Relaxed structures from a DFT study of the etch step (*Si)2(*SiF)Si• + CHF3(g) → (*Si)2(*SiF)SiF + CHF2(g) (the dangling bond taking F from CHF3) on Si(100)-(2×1), with one F on each dimer atom

They can include metastable forms and reference structures, such as a clean host or a free molecule. Learned potentials proposed many of the starting structures, and made any amorphous part.

A slab (1 C, 10 F, 17 H and 56 Si atoms, net moment 1 μB), relaxed in r2SCAN+rVV10 with the first 32 atoms held:
84
Lattice="10.8715 0 0 0 10.8715 0 0 0 27.5" pbc="T T F"
H 0.806 0.806 6.004
H 6.24 0.804 6
H 1.912 1.912 6.004
H 7.35 1.914 6
H 3.523 3.523 6.004
H 8.957 3.522 6
H 4.63 4.63 6.004
H 10.068 4.632 6
H 0.804 6.24 6
H 6.241 6.241 6.004
H 1.914 7.35 6
H 7.348 7.348 6.004
H 3.522 8.957 6
H 8.959 8.959 6.004
H 4.632 10.068 6
H 10.066 10.066 6.004
Si 0 0 6.927
Si 5.436 0 6.927
Si 2.718 2.718 6.927
Si 8.154 2.718 6.927
Si 0 5.436 6.927
Si 5.436 5.436 6.927
Si 2.718 8.154 6.927
Si 8.154 8.154 6.927
Si 4.077 1.359 8.286
Si 9.513 1.359 8.286
Si 1.359 4.077 8.286
Si 6.795 4.077 8.286
Si 4.077 6.795 8.286
Si 9.513 6.795 8.286
Si 1.359 9.513 8.286
Si 6.795 9.513 8.286
Si 8.134 0.021 9.643
Si 5.452 2.702 9.644
Si 10.852 2.735 9.642
Si 8.177 5.414 9.64
Si 2.699 5.457 9.644
Si 0.021 8.134 9.643
Si 5.414 8.174 9.642
Si 2.738 10.848 9.642
Si 1.355 1.351 10.928
Si 4.075 4.082 10.938
Si 6.797 6.795 10.921
Si 9.516 9.516 10.929
Si 6.792 1.362 11.066
Si 9.515 4.075 11.069
Si 1.363 6.799 11.072
Si 4.072 9.508 11.072
Si 8.153 8.155 12.244
Si 2.709 2.717 12.254
Si 5.438 5.446 12.259
Si 0.002 10.867 12.266
Si 5.429 0.003 12.453
Si 8.151 2.72 12.458
Si 0.004 5.438 12.458
Si 2.714 8.155 12.478
Si 9.564 1.307 13.725
Si 4.012 1.415 13.721
Si 1.414 4.023 13.73
Si 6.739 4.138 13.725
Si 4.136 6.74 13.741
Si 9.455 6.854 13.713
Si 6.849 9.461 13.709
Si 1.298 9.567 13.752
Si 2.21 0.514 14.934
Si 0.494 2.221 14.931
Si 4.932 3.218 14.923
Si 3.24 4.913 14.892
Si 7.659 5.94 14.922
Si 5.955 7.655 14.919
Si 10.345 8.657 14.931
Si 8.645 10.374 14.921
F 2.722 8.197 16.325
F 0.109 2.608 16.439
F 5.338 2.801 16.416
F 8.048 5.56 16.43
F 5.618 8.061 16.441
F 10.663 8.251 16.447
F 8.242 10.757 16.425
F 2.62 0.169 16.452
C 3.001 8.297 17.654
H 3.814 9.004 17.807
F 3.333 7.074 18.078
F 1.894 8.681 18.279

A slab (1 C, 10 F, 17 H and 56 Si atoms, net moment 1 μB), relaxed in r2SCAN+rVV10 with the first 32 atoms held:
84
Lattice="10.8715 0 0 0 10.8715 0 0 0 27.5" pbc="T T F"
H 0.806 0.806 6.004
H 6.24 0.804 6
H 1.912 1.912 6.004
H 7.35 1.914 6
H 3.523 3.523 6.004
H 8.957 3.522 6
H 4.63 4.63 6.004
H 10.068 4.632 6
H 0.804 6.24 6
H 6.241 6.241 6.004
H 1.914 7.35 6
H 7.348 7.348 6.004
H 3.522 8.957 6
H 8.959 8.959 6.004
H 4.632 10.068 6
H 10.066 10.066 6.004
Si 0 0 6.927
Si 5.436 0 6.927
Si 2.718 2.718 6.927
Si 8.154 2.718 6.927
Si 0 5.436 6.927
Si 5.436 5.436 6.927
Si 2.718 8.154 6.927
Si 8.154 8.154 6.927
Si 4.077 1.359 8.286
Si 9.513 1.359 8.286
Si 1.359 4.077 8.286
Si 6.795 4.077 8.286
Si 4.077 6.795 8.286
Si 9.513 6.795 8.286
Si 1.359 9.513 8.286
Si 6.795 9.513 8.286
Si 8.132 0.021 9.643
Si 5.45 2.703 9.645
Si 10.853 2.736 9.642
Si 8.177 5.415 9.64
Si 2.699 5.456 9.644
Si 0.02 8.135 9.643
Si 5.416 8.173 9.643
Si 2.739 10.847 9.641
Si 1.359 1.353 10.925
Si 4.075 4.081 10.94
Si 6.799 6.795 10.925
Si 9.512 9.515 10.928
Si 6.788 1.36 11.068
Si 9.515 4.076 11.068
Si 1.364 6.8 11.069
Si 4.075 9.508 11.073
Si 0 -0.001 12.256
Si 2.711 2.714 12.258
Si 5.437 5.447 12.26
Si 8.151 8.158 12.252
Si 5.428 0.002 12.462
Si 8.147 2.722 12.455
Si 0.004 5.44 12.455
Si 2.718 8.153 12.475
Si 9.561 1.308 13.716
Si 4.01 1.414 13.733
Si 1.413 4.026 13.725
Si 6.737 4.137 13.724
Si 4.135 6.739 13.743
Si 9.457 6.852 13.717
Si 6.844 9.457 13.724
Si 1.3 9.573 13.736
Si 2.195 0.519 14.934
Si 0.486 2.228 14.921
Si 4.928 3.225 14.925
Si 3.234 4.915 14.894
Si 7.659 5.937 14.923
Si 5.95 7.647 14.936
Si 10.354 8.664 14.918
Si 8.648 10.376 14.919
F 2.729 8.18 16.305
F 0.096 2.611 16.43
F 5.339 2.821 16.42
F 8.059 5.556 16.429
F 10.709 8.278 16.442
F 8.272 10.762 16.429
F 2.549 0.172 16.461
F 5.622 8.025 16.459
C 2.695 7.996 17.651
F 3.16 6.763 17.893
H 1.671 8.104 18.007
F 3.508 8.88 18.213

A slab (1 C, 10 F, 17 H and 56 Si atoms, net moment 1 μB), relaxed in r2SCAN+rVV10 with the first 32 atoms held:
84
Lattice="10.8715 0 0 0 10.8715 0 0 0 27.5" pbc="T T F"
H 0.806 0.806 6.004
H 6.24 0.804 6
H 1.912 1.912 6.004
H 7.35 1.914 6
H 3.523 3.523 6.004
H 8.957 3.522 6
H 4.63 4.63 6.004
H 10.068 4.632 6
H 0.804 6.24 6
H 6.241 6.241 6.004
H 1.914 7.35 6
H 7.348 7.348 6.004
H 3.522 8.957 6
H 8.959 8.959 6.004
H 4.632 10.068 6
H 10.066 10.066 6.004
Si 0 0 6.927
Si 5.436 0 6.927
Si 2.718 2.718 6.927
Si 8.154 2.718 6.927
Si 0 5.436 6.927
Si 5.436 5.436 6.927
Si 2.718 8.154 6.927
Si 8.154 8.154 6.927
Si 4.077 1.359 8.286
Si 9.513 1.359 8.286
Si 1.359 4.077 8.286
Si 6.795 4.077 8.286
Si 4.077 6.795 8.286
Si 9.513 6.795 8.286
Si 1.359 9.513 8.286
Si 6.795 9.513 8.286
Si 8.134 0.021 9.643
Si 5.451 2.702 9.645
Si 10.853 2.735 9.642
Si 8.177 5.414 9.64
Si 2.698 5.458 9.644
Si 0.02 8.135 9.644
Si 5.415 8.173 9.642
Si 2.738 10.848 9.642
Si 1.356 1.351 10.927
Si 4.074 4.082 10.937
Si 6.799 6.795 10.922
Si 9.514 9.516 10.932
Si 6.791 1.36 11.067
Si 9.516 4.076 11.068
Si 1.362 6.8 11.071
Si 4.073 9.507 11.072
Si 2.708 2.719 12.253
Si 5.438 5.445 12.257
Si 8.15 8.156 12.25
Si 0.003 10.868 12.265
Si 5.428 0.002 12.456
Si 8.151 2.72 12.457
Si 0.004 5.44 12.458
Si 2.713 8.156 12.477
Si 9.564 1.306 13.724
Si 4.01 1.416 13.719
Si 1.413 4.024 13.727
Si 6.739 4.137 13.722
Si 4.133 6.738 13.735
Si 9.456 6.854 13.716
Si 6.845 9.46 13.721
Si 1.3 9.571 13.753
Si 2.209 0.521 14.937
Si 0.492 2.225 14.93
Si 4.931 3.219 14.917
Si 3.24 4.91 14.889
Si 7.658 5.938 14.921
Si 5.948 7.647 14.923
Si 10.35 8.657 14.932
Si 8.647 10.374 14.924
F 2.703 8.199 16.314
F 0.104 2.612 16.437
F 5.339 2.809 16.412
F 8.043 5.559 16.431
F 10.678 8.252 16.447
F 8.251 10.757 16.43
F 2.615 0.193 16.453
F 5.6 8.021 16.451
C 2.734 7.958 17.652
F 2.221 6.738 17.846
H 3.762 8.015 18.007
F 1.959 8.851 18.254

A slab (1 C, 10 F, 17 H and 56 Si atoms, net moment 1 μB), relaxed in r2SCAN+rVV10 with the first 32 atoms held:
84
Lattice="10.8715 0 0 0 10.8715 0 0 0 27.5" pbc="T T F"
H 0.806 0.806 6.004
H 6.24 0.804 6
H 1.912 1.912 6.004
H 7.35 1.914 6
H 3.523 3.523 6.004
H 8.957 3.522 6
H 4.63 4.63 6.004
H 10.068 4.632 6
H 0.804 6.24 6
H 6.241 6.241 6.004
H 1.914 7.35 6
H 7.348 7.348 6.004
H 3.522 8.957 6
H 8.959 8.959 6.004
H 4.632 10.068 6
H 10.066 10.066 6.004
Si 0 0 6.927
Si 5.436 0 6.927
Si 2.718 2.718 6.927
Si 8.154 2.718 6.927
Si 0 5.436 6.927
Si 5.436 5.436 6.927
Si 2.718 8.154 6.927
Si 8.154 8.154 6.927
Si 4.077 1.359 8.286
Si 9.513 1.359 8.286
Si 1.359 4.077 8.286
Si 6.795 4.077 8.286
Si 4.077 6.795 8.286
Si 9.513 6.795 8.286
Si 1.359 9.513 8.286
Si 6.795 9.513 8.286
Si 8.132 0.022 9.643
Si 5.45 2.704 9.645
Si 10.852 2.738 9.643
Si 8.178 5.415 9.641
Si 2.699 5.454 9.645
Si 0.019 8.133 9.643
Si 5.418 8.172 9.642
Si 2.739 10.848 9.64
Si 1.36 1.355 10.924
Si 4.073 4.08 10.942
Si 6.8 6.795 10.926
Si 9.51 9.512 10.927
Si 6.793 1.365 11.067
Si 9.517 4.08 11.072
Si 1.355 6.79 11.07
Si 4.077 9.509 11.068
Si 10.869 0 12.249
Si 2.706 2.718 12.261
Si 5.439 5.444 12.262
Si 8.153 8.154 12.256
Si 5.431 0.006 12.454
Si 8.151 2.728 12.459
Si 0.002 5.436 12.476
Si 2.715 8.147 12.458
Si 9.568 1.31 13.714
Si 4.017 1.417 13.723
Si 1.413 4.017 13.746
Si 6.742 4.143 13.735
Si 4.128 6.738 13.732
Si 9.454 6.856 13.735
Si 6.844 9.464 13.716
Si 1.303 9.568 13.717
Si 2.217 0.496 14.922
Si 0.503 2.198 14.933
Si 4.931 3.224 14.926
Si 3.238 4.916 14.901
Si 7.641 5.959 14.935
Si 5.929 7.666 14.926
Si 10.357 8.68 14.912
Si 8.646 10.383 14.913
F 10.851 5.427 16.321
F 2.601 0.1 16.427
F 5.339 2.812 16.42
F 5.553 8.056 16.436
F 10.726 8.335 16.442
F 8.266 10.762 16.424
F 0.113 2.513 16.453
F 8.004 5.607 16.462
C 0.043 5.713 17.65
F 1.288 6.13 17.902
H 10.183 6.478 17.899
F 10.696 4.59 18.324

A molecule (1 C, 2 F and 1 H atoms, net moment 1 μB), relaxed in r2SCAN+rVV10:
4
pbc="F F F"
C 0.158 0.117 -0.171
H 0.324 0.926 0.539
F -1.095 0.02 -0.601
F 0.614 -1.063 0.234
